Hexagonal Au2VCS from first principles

Au2VCS was built from Tl2VCS (P-6m2; itself a randomly generated crystal) by replacing Tl by Au.

Method
GPAW relaxed the cell in PBE, with GPAW's PBE PAW data sets, plane waves to 550 eV, Gaussian smearing of 0.1 eV. A copy was also relaxed with the machine-learned potential SevenNet-0 and LDA (VASP).

Computing times, on virtual CPUs of a shared server
Method | k-points | One run
PBE (GPAW) | 12×12×4 | 1.8 min on 2 CPUs
LDA (VASP) | 12×12×4 | not given
r2SCAN (VASP) | 12×12×4 | not given
SevenNet-0 | n/a | under 1 s on 1 CPU
One run is the wall time to compute the 5-atom cell from scratch, at fixed geometry with those k-points, plus any analysis of its bands, orbitals and charges, which differs between methods.

A machine-learned potential finds that this structure, once disturbed, distorts and gains at least 367 meV per atom. The density of states is a broadened average over interpolated bands, and can be 20% or more from the value at the Fermi level itself. The formation energy's elemental references include diamond-cubic C and the S8 molecule.

Structure
{"space_group": "P-6m2 (No. 187)", "abc_angstrom": [3.311, 3.311, 9.06], "angles": [90, 90, 120], "sites": [["C", "1f", 0.6667, 0.3333, 0.5], ["S", "1e", 0.6667, 0.3333, 0], ["V", "1b", 0, 0, 0.5], ["Au", "2g", 0, 0, 0.2071]]}

Properties
Formation energy (eV/atom): PBE gives 0.641, SevenNet-0 gives 0.634, LDA gives 0.682
Volume per atom (Å³): PBE gives 17.21, SevenNet-0 gives 16.92, LDA gives 15.93
Density of states at E_F (states/eV per atom): PBE gives 0.81, LDA gives 0.74
Highest phonon at Γ (cm⁻¹): SevenNet-0 gives 503

It has no band gap in PBE, and the states at the Fermi level are mainly V d, Au d and S p. Local-orbital BLYP in the program SIESTA disagrees on the highest TO phonon at Γ, giving 683 cm⁻¹.

Stability
At 0 K, local-orbital BLYP in the program SIESTA finds it unstable, with imaginary vibration at the zone centre (down to 303i cm⁻¹). In PBE it is unstable against its elements.